Relaxed structures: Pnma CuSbS2(001) on Fm-3m SrS(100)

5 cells of CuSbS2(001) on 6 of SrS(100), with [100] along [001]; the film is strained by −0.3% and −4.1% in the plane and +2.6% along its normal. The learned potential PET-MAD placed the film on the substrate, for up to three pairs of terminations. DFT then relaxed up to 6 Å on each side of the interface, with the rest of the substrate held and the rest of the film rigid, and the same atoms of each slab alone.

The interface (40 Cu, 116 S, 40 Sb and 36 Sr atoms), relaxed in r2SCAN+rVV10:
232
Lattice="4.2603 4.2603 0 -12.7808 12.7808 0 0 0 60.48" pbc="T T F"
S 0.004 0.003 7.509
S -4.257 4.264 7.509
S 0.004 4.264 7.509
S -8.517 8.524 7.509
S -4.257 8.524 7.509
S -8.517 12.784 7.509
Sr -2.126 2.133 7.555
Sr 2.134 2.133 7.555
Sr -6.387 6.393 7.555
Sr -2.126 6.393 7.555
Sr -10.647 10.653 7.555
Sr -6.387 10.653 7.555
Sr 0.005 0.004 10.496
S -2.127 2.134 10.512
S 2.133 2.134 10.512
Sr -4.255 4.264 10.496
Sr 0.005 4.264 10.496
S -6.387 6.395 10.512
S -2.127 6.395 10.512
Sr -8.516 8.524 10.496
Sr -4.255 8.524 10.496
S -10.648 10.655 10.512
S -6.387 10.655 10.512
Sr -8.516 12.785 10.496
S 0 0 13.518
Sr -2.13 2.13 13.518
Sr 2.13 2.13 13.518
S -4.26 4.26 13.518
S 0 4.26 13.518
Sr -6.39 6.39 13.518
Sr -2.13 6.39 13.518
S -8.521 8.521 13.518
S -4.26 8.521 13.518
Sr -10.651 10.651 13.518
Sr -6.39 10.651 13.518
S -8.521 12.781 13.518
Sr 0 0 16.531
S -2.13 2.13 16.531
S 2.13 2.13 16.531
Sr -4.26 4.26 16.531
Sr 0 4.26 16.531
S -6.39 6.39 16.531
S -2.13 6.39 16.531
Sr -8.521 8.521 16.531
Sr -4.26 8.521 16.531
S -10.651 10.651 16.531
S -6.39 10.651 16.531
Sr -8.521 12.781 16.531
Sr -2.113 2.143 19.523
S -4.257 4.262 19.542
S 0.018 4.275 19.515
Sr -6.396 10.647 19.525
Sr -2.129 10.646 19.51
Sr -10.652 10.654 19.518
S -4.263 12.777 19.486
Sr -2.128 6.392 19.557
S -4.257 8.512 19.575
S -12.775 12.783 19.553
S -8.526 12.787 19.583
Sr -10.646 14.913 19.565
S -2.09 2.173 22.409
S -2.169 10.665 22.388
Sr -4.274 12.759 22.444
S -6.36 14.87 22.398
Sr -4.268 4.269 22.549
Sr 0.041 4.306 22.49
Sr -4.272 8.527 22.618
S -6.387 10.643 22.554
Sr -12.766 12.774 22.572
Sr -8.499 12.769 22.641
S 2.142 2.149 22.722
S -2.118 6.402 22.695
Cu -6.524 10.541 24.808
Cu 1.418 2.617 24.867
Cu -1.672 5.712 24.854
S -0.38 1.175 25.333
S -3.144 3.945 25.331
S -8.129 8.963 25.359
S 0.296 4.6 25.548
S -5.537 6.296 25.493
S -10.835 11.587 25.469
S -7.261 12.315 26.114
Cu -4.047 7.822 26.191
S -4.814 9.864 26.222
Cu -9.303 13.073 26.156
Sb 1.832 6.154 26.567
S -2.037 7.092 26.668
S -10.016 15.071 26.709
Sb -5.699 14 26.923
Sb -3.101 11.43 26.977
Sb -0.435 8.895 27.2
Sb -8.207 16.679 27.212
Sb 0.889 2.707 29.029
Sb -1.637 5.232 29.03
Sb -6.765 10.362 29.038
Sb -4.21 7.797 29.067
Sb -9.327 12.914 29.065
S 2.574 4.368 29.517
S 0.042 6.898 29.513
S -2.523 9.482 29.473
S -5.078 12.032 29.46
S -7.623 14.58 29.474
Cu 1.841 6.161 30.645
Cu -0.715 8.717 30.645
Cu -3.271 11.273 30.645
Cu -5.827 13.829 30.645
Cu -8.384 16.386 30.645
S -0.833 3.513 30.738
S -3.389 6.069 30.738
S -5.946 8.625 30.738
S -8.502 11.181 30.738
S -11.058 13.738 30.738
S 1.298 5.642 32.788
S -1.258 8.198 32.788
S -3.815 10.754 32.788
S -6.371 13.31 32.788
S -8.927 15.866 32.788
Cu -0.292 4.031 32.881
Cu -2.849 6.587 32.881
Cu -5.405 9.143 32.881
Cu -7.961 11.7 32.881
Cu -10.517 14.256 32.881
S 0.448 2.215 34.05
S -2.109 4.771 34.05
S -4.665 7.328 34.05
S -7.221 9.884 34.05
S -9.777 12.44 34.05
Sb 2.985 4.794 34.502
Sb 0.429 7.351 34.502
Sb -2.127 9.907 34.502
Sb -4.683 12.463 34.502
Sb -7.239 15.019 34.502
Sb -0.144 4.099 36.416
Sb -2.7 6.655 36.416
Sb -5.256 9.212 36.416
Sb -7.812 11.768 36.416
Sb -10.368 14.324 36.416
S -1.872 2.425 36.874
S -4.428 4.981 36.874
S -6.984 7.538 36.874
S -9.54 10.094 36.874
S -12.096 12.65 36.874
Cu 3.124 4.867 38.037
Cu 0.568 7.423 38.037
Cu -1.988 9.979 38.037
Cu -4.545 12.535 38.037
Cu -7.101 15.091 38.037
S 1.54 3.254 38.131
S -1.016 5.811 38.131
S -3.573 8.367 38.131
S -6.129 10.923 38.131
S -8.685 13.479 38.131
S -0.594 1.13 40.181
S -3.15 3.686 40.181
S -5.706 6.242 40.181
S -8.262 8.798 40.181
S -10.818 11.354 40.181
Cu 0.997 2.736 40.277
Cu -1.559 5.292 40.277
Cu -4.115 7.848 40.277
Cu -6.672 10.405 40.277
Cu -9.228 12.961 40.277
S 0.262 4.557 41.44
S -2.294 7.113 41.44
S -4.85 9.669 41.44
S -7.406 12.226 41.44
S -9.962 14.782 41.44
Sb 1.984 6.239 41.897
Sb -0.572 8.795 41.897
Sb -3.128 11.351 41.897
Sb -5.685 13.908 41.897
Sb -8.241 16.464 41.897
Sb 0.853 2.666 43.808
Sb -1.704 5.222 43.808
Sb -4.26 7.779 43.808
Sb -6.816 10.335 43.808
Sb -9.372 12.891 43.808
S 2.579 4.343 44.265
S 0.023 6.9 44.265
S -2.533 9.456 44.265
S -5.089 12.012 44.265
S -7.646 14.568 44.265
Cu 1.841 6.161 45.432
Cu -0.715 8.717 45.432
Cu -3.271 11.273 45.432
Cu -5.827 13.829 45.432
Cu -8.384 16.386 45.432
S -0.833 3.513 45.525
S -3.389 6.069 45.525
S -5.946 8.625 45.525
S -8.502 11.181 45.525
S -11.058 13.738 45.525
S 1.298 5.642 47.575
S -1.258 8.198 47.575
S -3.815 10.754 47.575
S -6.371 13.31 47.575
S -8.927 15.866 47.575
Cu -0.292 4.031 47.668
Cu -2.849 6.587 47.668
Cu -5.405 9.143 47.668
Cu -7.961 11.7 47.668
Cu -10.517 14.256 47.668
S 0.465 2.237 48.832
S -2.091 4.794 48.832
S -4.647 7.35 48.832
S -7.203 9.906 48.832
S -9.759 12.462 48.832
Sb 3.021 4.809 49.254
Sb 0.465 7.365 49.254
Sb -2.091 9.922 49.254
Sb -4.647 12.478 49.254
Sb -7.204 15.034 49.254
Sb -0.088 4.234 51.312
Sb -2.644 6.79 51.312
Sb -5.2 9.347 51.312
Sb -7.756 11.903 51.312
Sb -10.312 14.459 51.312
S -1.786 2.542 51.771
S -4.343 5.098 51.771
S -6.899 7.654 51.771
S -9.455 10.21 51.771
S -12.011 12.767 51.771
Cu 3.017 4.792 52.41
Cu 0.461 7.348 52.41
Cu -2.095 9.904 52.41
Cu -4.651 12.46 52.41
Cu -7.207 15.016 52.41
S 1.539 3.307 53.03
S -1.017 5.863 53.03
S -3.573 8.419 53.03
S -6.129 10.975 53.03
S -8.685 13.531 53.03

The strained slab of Pnma CuSbS2(001) alone (40 Cu, 80 S and 40 Sb atoms), relaxed in r2SCAN+rVV10:
160
Lattice="4.2603 4.2603 0 -12.7808 12.7808 0 0 0 40.96" pbc="T T F"
S -0.65 1.123 6.581
S -3.206 3.678 6.581
S -5.763 6.234 6.581
S -8.319 8.79 6.581
S -10.875 11.346 6.58
Cu 0.844 2.621 7.166
Cu -1.712 5.177 7.163
Cu -4.269 7.733 7.163
Cu -6.826 10.29 7.164
Cu -9.379 12.844 7.16
S 0.282 4.615 7.857
S -2.274 7.171 7.856
S -4.831 9.727 7.856
S -7.387 12.283 7.86
S -9.941 14.838 7.853
Sb 1.982 6.309 8.281
Sb -0.575 8.865 8.279
Sb -3.131 11.421 8.28
Sb -5.687 13.978 8.281
Sb -8.243 16.534 8.279
Sb 0.876 2.666 10.387
Sb -1.68 5.223 10.386
Sb -4.236 7.779 10.386
Sb -6.792 10.335 10.386
Sb -9.348 12.891 10.386
S 2.579 4.349 10.784
S 0.023 6.905 10.785
S -2.534 9.461 10.784
S -5.09 12.017 10.785
S -7.646 14.573 10.785
Cu 1.817 6.138 11.969
Cu -0.739 8.694 11.969
Cu -3.295 11.25 11.969
Cu -5.852 13.806 11.969
Cu -8.408 16.362 11.969
S -0.857 3.49 12.062
S -3.413 6.046 12.062
S -5.97 8.602 12.062
S -8.526 11.158 12.062
S -11.082 13.714 12.062
S 1.274 5.618 14.112
S -1.283 8.175 14.112
S -3.839 10.731 14.112
S -6.395 13.287 14.112
S -8.951 15.843 14.112
Cu -0.316 4.008 14.205
Cu -2.873 6.564 14.205
Cu -5.429 9.12 14.205
Cu -7.985 11.676 14.205
Cu -10.541 14.232 14.205
S 0.424 2.192 15.375
S -2.133 4.748 15.375
S -4.689 7.304 15.375
S -7.245 9.861 15.375
S -9.801 12.417 15.375
Sb 2.961 4.771 15.827
Sb 0.405 7.327 15.827
Sb -2.151 9.884 15.827
Sb -4.707 12.44 15.827
Sb -7.263 14.996 15.827
Sb -0.168 4.076 17.74
Sb -2.724 6.632 17.74
Sb -5.28 9.188 17.74
Sb -7.836 11.745 17.74
Sb -10.393 14.301 17.74
S -1.896 2.402 18.198
S -4.452 4.958 18.198
S -7.008 7.514 18.198
S -9.564 10.07 18.198
S -12.12 12.627 18.198
Cu 3.1 4.844 19.361
Cu 0.544 7.4 19.361
Cu -2.012 9.956 19.361
Cu -4.569 12.512 19.361
Cu -7.125 15.068 19.361
S 1.516 3.231 19.455
S -1.041 5.787 19.455
S -3.597 8.344 19.455
S -6.153 10.9 19.455
S -8.709 13.456 19.455
S -0.618 1.106 21.506
S -3.174 3.663 21.506
S -5.73 6.219 21.506
S -8.286 8.775 21.506
S -10.842 11.331 21.506
Cu 0.973 2.713 21.601
Cu -1.583 5.269 21.601
Cu -4.14 7.825 21.601
Cu -6.696 10.381 21.601
Cu -9.252 12.937 21.601
S 0.238 4.534 22.764
S -2.318 7.09 22.764
S -4.874 9.646 22.764
S -7.43 12.202 22.764
S -9.986 14.758 22.764
Sb 1.96 6.216 23.221
Sb -0.596 8.772 23.221
Sb -3.153 11.328 23.221
Sb -5.709 13.884 23.221
Sb -8.265 16.44 23.221
Sb 0.829 2.643 25.132
Sb -1.728 5.199 25.132
Sb -4.284 7.755 25.132
Sb -6.84 10.312 25.132
Sb -9.396 12.868 25.132
S 2.555 4.32 25.589
S -0.001 6.876 25.589
S -2.557 9.433 25.589
S -5.114 11.989 25.589
S -7.67 14.545 25.589
S -0.857 3.49 26.85
S -3.413 6.046 26.85
Cu 1.817 6.138 26.756
S -5.97 8.602 26.85
Cu -0.739 8.694 26.756
S -8.526 11.158 26.85
Cu -3.295 11.25 26.756
S -11.082 13.714 26.85
Cu -5.852 13.806 26.756
Cu -8.408 16.362 26.756
S 1.274 5.618 28.899
S -1.283 8.175 28.899
S -3.839 10.731 28.899
S -6.395 13.287 28.899
S -8.951 15.843 28.899
Cu -0.316 4.008 28.993
Cu -2.873 6.564 28.993
Cu -5.429 9.12 28.993
Cu -7.985 11.676 28.993
Cu -10.541 14.232 28.993
S 0.441 2.214 30.157
S -2.115 4.771 30.157
S -4.671 7.327 30.157
S -7.227 9.883 30.157
S -9.784 12.439 30.157
Sb 2.997 4.786 30.578
Sb 0.441 7.342 30.578
Sb -2.116 9.898 30.578
Sb -4.672 12.455 30.578
Sb -7.228 15.011 30.578
Sb -0.112 4.211 32.637
Sb -2.668 6.767 32.637
Sb -5.224 9.323 32.637
Sb -7.78 11.879 32.637
Sb -10.337 14.436 32.637
S -1.81 2.519 33.095
S -4.367 5.075 33.095
S -6.923 7.631 33.095
S -9.479 10.187 33.095
S -12.035 12.743 33.095
Cu 2.993 4.769 33.734
Cu 0.437 7.325 33.734
Cu -2.119 9.881 33.734
Cu -4.675 12.437 33.734
Cu -7.231 14.993 33.734
S 1.515 3.284 34.354
S -1.041 5.84 34.354
S -3.597 8.396 34.354
S -6.153 10.952 34.354
S -8.71 13.508 34.354

The interface (40 Cu, 116 S, 40 Sb and 36 Sr atoms), relaxed in r2SCAN+rVV10:
232
Lattice="4.2603 4.2603 0 -12.7808 12.7808 0 0 0 60.48" pbc="T T F"
S 0.004 0.003 7.504
Sr -2.126 2.133 7.55
Sr 2.134 2.133 7.55
S -4.257 4.264 7.504
S 0.004 4.264 7.504
Sr -6.387 6.393 7.55
Sr -2.126 6.393 7.55
S -8.517 8.524 7.504
S -4.257 8.524 7.504
Sr -10.647 10.653 7.55
Sr -6.387 10.653 7.55
S -8.517 12.784 7.504
Sr 0.005 0.004 10.492
S -2.127 2.134 10.507
S 2.133 2.134 10.507
Sr -4.255 4.264 10.492
Sr 0.005 4.264 10.492
S -6.387 6.395 10.507
S -2.127 6.395 10.507
Sr -8.516 8.524 10.492
Sr -4.255 8.524 10.492
S -10.648 10.655 10.507
S -6.387 10.655 10.507
Sr -8.516 12.785 10.492
S 0 0 13.514
Sr -2.13 2.13 13.514
Sr 2.13 2.13 13.514
S -4.26 4.26 13.514
S 0 4.26 13.514
Sr -6.39 6.39 13.514
Sr -2.13 6.39 13.514
S -8.521 8.521 13.514
S -4.26 8.521 13.514
Sr -10.651 10.651 13.514
Sr -6.39 10.651 13.514
S -8.521 12.781 13.514
Sr 0 0 16.526
S -2.13 2.13 16.526
S 2.13 2.13 16.526
Sr -4.26 4.26 16.526
Sr 0 4.26 16.526
S -6.39 6.39 16.526
S -2.13 6.39 16.526
Sr -8.521 8.521 16.526
Sr -4.26 8.521 16.526
S -10.651 10.651 16.526
S -6.39 10.651 16.526
Sr -8.521 12.781 16.526
Sr -2.121 2.141 19.546
Sr 2.116 2.116 19.543
S 4.246 4.246 19.521
Sr -6.38 6.401 19.506
Sr -2.141 6.378 19.535
S -4.248 8.531 19.545
S -0.011 8.509 19.509
Sr -6.4 10.641 19.53
Sr -10.638 10.66 19.536
S -4.269 12.771 19.501
S 0.013 4.27 19.581
S -8.51 12.795 19.571
Sr 4.207 4.215 22.441
Sr -0.032 8.461 22.433
Sr -4.31 12.747 22.426
S -6.369 6.425 22.502
S -2.188 6.372 22.466
S -6.408 10.604 22.454
S -10.693 14.856 22.486
S -2.113 2.173 22.57
Sr -4.217 8.566 22.594
S -10.598 10.662 22.556
Sr -8.478 12.821 22.64
Sr 0.038 4.296 22.659
Sb -5.75 6.781 25.416
Sb -10.858 11.952 25.513
Sb -0.574 1.712 25.575
Sb -3.101 4.325 25.7
Sb -8.216 9.447 25.727
S 2.001 4.295 25.825
S -3.156 9.375 25.774
S -8.262 14.522 25.799
S -0.528 6.908 25.919
S -5.627 12.018 25.951
Cu -10.02 15.296 27.044
Cu 0.27 5.111 27.066
Cu -2.352 7.661 27.059
Cu -4.862 10.187 27.065
Cu -7.445 12.808 27.067
S -3.959 6.082 27.235
S -6.438 8.581 27.232
S -9.064 11.25 27.24
S -11.619 13.697 27.237
S -1.302 3.506 27.252
S 0.734 5.582 29.241
S -1.836 8.131 29.236
S -4.383 10.686 29.239
S -6.939 13.252 29.24
S -9.511 15.788 29.227
Cu -1.942 2.935 29.319
Cu -4.506 5.475 29.322
Cu -7.063 8.043 29.316
Cu -9.609 10.601 29.315
Cu -12.189 13.137 29.334
S -0.128 2.19 30.49
S -2.684 4.746 30.49
S -5.241 7.302 30.49
S -7.797 9.858 30.49
S -10.353 12.415 30.49
Sb 1.593 3.872 30.947
Sb -0.963 6.428 30.947
Sb -3.519 8.984 30.947
Sb -6.075 11.54 30.947
Sb -8.632 14.097 30.947
Sb -2.094 2.855 32.858
Sb -4.65 5.411 32.858
Sb -7.207 7.968 32.858
Sb -9.763 10.524 32.858
Sb -12.319 13.08 32.858
S -0.368 4.532 33.315
S -2.924 7.089 33.315
S -5.48 9.645 33.315
S -8.036 12.201 33.315
S -10.592 14.757 33.315
Cu 1.45 3.794 34.482
Cu -1.106 6.35 34.482
Cu -3.662 8.906 34.482
Cu -6.218 11.462 34.482
Cu -8.774 14.018 34.482
S 3.037 5.406 34.575
S 0.48 7.962 34.575
S -2.076 10.518 34.575
S -4.632 13.075 34.575
S -7.188 15.631 34.575
S 0.907 3.275 36.625
S -1.649 5.831 36.625
S -4.205 8.387 36.625
S -6.761 10.943 36.625
S -9.318 13.499 36.625
Cu -0.683 1.664 36.718
Cu -3.239 4.22 36.718
Cu -5.795 6.776 36.718
Cu -8.351 9.332 36.718
Cu -10.908 11.889 36.718
S 1.761 6.665 37.887
S -0.795 9.221 37.887
S -3.351 11.777 37.887
S -5.907 14.333 37.887
S -8.464 16.889 37.887
Sb 0.039 4.984 38.339
Sb -2.518 7.54 38.339
Sb -5.074 10.096 38.339
Sb -7.63 12.652 38.339
Sb -10.186 15.208 38.339
Sb -0.534 1.732 40.253
Sb -3.091 4.288 40.253
Sb -5.647 6.845 40.253
Sb -8.203 9.401 40.253
Sb -10.759 11.957 40.253
S 1.998 4.318 40.711
S -0.558 6.874 40.711
S -3.114 9.431 40.711
S -5.671 11.987 40.711
S -8.227 14.543 40.711
Cu 0.177 5.056 41.874
Cu -2.379 7.612 41.874
Cu -4.935 10.168 41.874
Cu -7.491 12.724 41.874
Cu -10.047 15.28 41.874
S -1.407 3.443 41.968
S -3.963 6 41.968
S -6.519 8.556 41.968
S -9.076 11.112 41.968
S -11.632 13.668 41.968
S 0.72 5.579 44.019
S -1.836 8.135 44.019
S -4.393 10.691 44.019
S -6.949 13.247 44.019
S -9.505 15.804 44.019
Cu -1.95 2.925 44.114
Cu -4.506 5.481 44.114
Cu -7.062 8.037 44.114
Cu -9.618 10.594 44.114
Cu -12.175 13.15 44.114
S -0.128 2.19 45.277
S -2.684 4.746 45.277
S -5.241 7.302 45.277
S -7.797 9.858 45.277
S -10.353 12.415 45.277
Sb 1.593 3.872 45.734
Sb -0.963 6.428 45.734
Sb -3.519 8.984 45.734
Sb -6.075 11.54 45.734
Sb -8.632 14.097 45.734
Sb -2.094 2.855 47.645
Sb -4.65 5.411 47.645
Sb -7.207 7.968 47.645
Sb -9.763 10.524 47.645
Sb -12.319 13.08 47.645
S -0.368 4.532 48.102
S -2.924 7.089 48.102
S -5.48 9.645 48.102
S -8.036 12.201 48.102
S -10.592 14.757 48.102
Cu 1.452 3.794 49.246
Cu -1.104 6.351 49.246
Cu -3.661 8.907 49.246
Cu -6.217 11.463 49.246
Cu -8.773 14.019 49.246
S 3.034 5.413 49.351
S 0.478 7.969 49.351
S -2.078 10.525 49.351
S -4.635 13.082 49.351
S -7.191 15.638 49.351
S 0.893 3.248 51.358
S -1.664 5.804 51.358
S -4.22 8.36 51.358
S -6.776 10.916 51.358
S -9.332 13.472 51.358
Cu -0.703 1.66 51.51
Cu -3.259 4.216 51.51
Cu -5.815 6.772 51.51
Cu -8.371 9.328 51.51
Cu -10.927 11.884 51.51
S 1.77 6.689 52.677
S -0.786 9.245 52.677
S -3.342 11.801 52.677
S -5.898 14.357 52.677
S -8.454 16.914 52.677
Sb 0.123 5.032 53.005
Sb -2.433 7.588 53.005
Sb -4.99 10.145 53.005
Sb -7.546 12.701 53.005
Sb -10.102 15.257 53.005

The strained slab of Pnma CuSbS2(001) alone (40 Cu, 80 S and 40 Sb atoms), relaxed in r2SCAN+rVV10:
160
Lattice="4.2603 4.2603 0 -12.7808 12.7808 0 0 0 40.96" pbc="T T F"
Sb -0.609 1.706 6.766
Sb -3.166 4.262 6.766
Sb -5.722 6.818 6.767
Sb -8.278 9.374 6.766
Sb -10.835 11.93 6.767
S 2.001 4.312 7.097
S -0.555 6.867 7.096
S -3.111 9.424 7.097
S -5.667 11.98 7.097
S -8.223 14.536 7.097
Cu 0.234 5.102 8.283
Cu -2.321 7.658 8.283
Cu -4.878 10.214 8.283
Cu -7.433 12.77 8.283
Cu -9.99 15.326 8.283
S -1.36 3.512 8.384
S -3.916 6.068 8.384
S -6.472 8.625 8.384
S -9.028 11.181 8.384
S -11.584 13.737 8.384
S 0.744 5.588 10.431
S -1.812 8.145 10.431
S -4.368 10.701 10.431
S -6.924 13.257 10.431
S -9.48 15.813 10.431
Cu -1.926 2.943 10.491
Cu -4.483 5.499 10.491
Cu -7.039 8.056 10.491
Cu -9.595 10.612 10.491
Cu -12.151 13.168 10.491
S -0.109 2.204 11.675
S -2.665 4.76 11.675
S -5.221 7.316 11.675
S -7.777 9.872 11.675
S -10.334 12.428 11.675
Sb 1.613 3.886 12.132
Sb -0.944 6.442 12.132
Sb -3.5 8.998 12.132
Sb -6.056 11.554 12.132
Sb -8.612 14.11 12.132
Sb -2.075 2.869 14.043
Sb -4.631 5.425 14.043
Sb -7.187 7.981 14.043
Sb -9.743 10.537 14.043
Sb -12.299 13.094 14.043
S -0.348 4.546 14.5
S -2.904 7.102 14.5
S -5.461 9.659 14.5
S -8.017 12.215 14.5
S -10.573 14.771 14.5
Cu 1.47 3.808 15.667
Cu -1.086 6.364 15.667
Cu -3.642 8.92 15.667
Cu -6.199 11.476 15.667
Cu -8.755 14.032 15.667
S 3.056 5.42 15.76
S 0.5 7.976 15.76
S -2.056 10.532 15.76
S -4.612 13.088 15.76
S -7.169 15.644 15.76
S 0.927 3.288 17.81
S -1.63 5.844 17.81
S -4.186 8.4 17.81
S -6.742 10.957 17.81
S -9.298 13.513 17.81
Cu -0.663 1.678 17.903
Cu -3.22 4.234 17.903
Cu -5.776 6.79 17.903
Cu -8.332 9.346 17.903
Cu -10.888 11.902 17.903
S 1.781 6.678 19.072
S -0.776 9.235 19.072
S -3.332 11.791 19.072
S -5.888 14.347 19.072
S -8.444 16.903 19.072
Sb 0.058 4.997 19.524
Sb -2.498 7.553 19.524
Sb -5.054 10.11 19.524
Sb -7.61 12.666 19.524
Sb -10.167 15.222 19.524
Sb -0.515 1.746 21.438
Sb -3.071 4.302 21.438
Sb -5.627 6.858 21.438
Sb -8.183 9.414 21.438
Sb -10.739 11.971 21.438
S 2.017 4.332 21.896
S -0.539 6.888 21.896
S -3.095 9.444 21.896
S -5.651 12.001 21.896
S -8.207 14.557 21.896
Cu 0.197 5.069 23.059
Cu -2.36 7.626 23.059
Cu -4.916 10.182 23.059
Cu -7.472 12.738 23.059
Cu -10.028 15.294 23.059
S -1.388 3.457 23.153
S -3.944 6.013 23.153
S -6.5 8.569 23.153
S -9.056 11.126 23.153
S -11.612 13.682 23.153
S 0.739 5.593 25.203
S -1.817 8.149 25.203
S -4.373 10.705 25.203
S -6.929 13.261 25.203
S -9.485 15.817 25.203
Cu -1.93 2.939 25.299
Cu -4.487 5.495 25.299
Cu -7.043 8.051 25.299
Cu -9.599 10.607 25.299
Cu -12.155 13.164 25.299
S -0.109 2.204 26.462
S -2.665 4.76 26.462
S -5.221 7.316 26.462
S -7.777 9.872 26.462
S -10.334 12.428 26.462
Sb 1.613 3.886 26.919
Sb -0.944 6.442 26.919
Sb -3.5 8.998 26.919
Sb -6.056 11.554 26.919
Sb -8.612 14.11 26.919
Sb -2.075 2.869 28.83
Sb -4.631 5.425 28.83
Sb -7.187 7.981 28.83
Sb -9.743 10.537 28.83
Sb -12.299 13.094 28.83
S -0.348 4.546 29.287
S -2.904 7.102 29.287
S -5.461 9.659 29.287
S -8.017 12.215 29.287
S -10.573 14.771 29.287
Cu 1.471 3.808 30.431
Cu -1.085 6.364 30.431
Cu -3.641 8.92 30.431
Cu -6.197 11.476 30.431
Cu -8.753 14.033 30.431
S 3.054 5.427 30.535
S 0.497 7.983 30.535
S -2.059 10.539 30.535
S -4.615 13.095 30.535
S -7.171 15.651 30.535
S 0.912 3.261 32.543
S -1.644 5.817 32.543
S -4.2 8.373 32.543
S -6.756 10.93 32.543
S -9.312 13.486 32.543
Cu -0.683 1.673 32.695
Cu -3.239 4.23 32.695
Cu -5.795 6.786 32.695
Cu -8.352 9.342 32.695
Cu -10.908 11.898 32.695
S 1.79 6.703 33.862
S -0.767 9.259 33.862
S -3.323 11.815 33.862
S -5.879 14.371 33.862
S -8.435 16.927 33.862
Sb 0.142 5.046 34.19
Sb -2.414 7.602 34.19
Sb -4.97 10.158 34.19
Sb -7.526 12.714 34.19
Sb -10.082 15.271 34.19
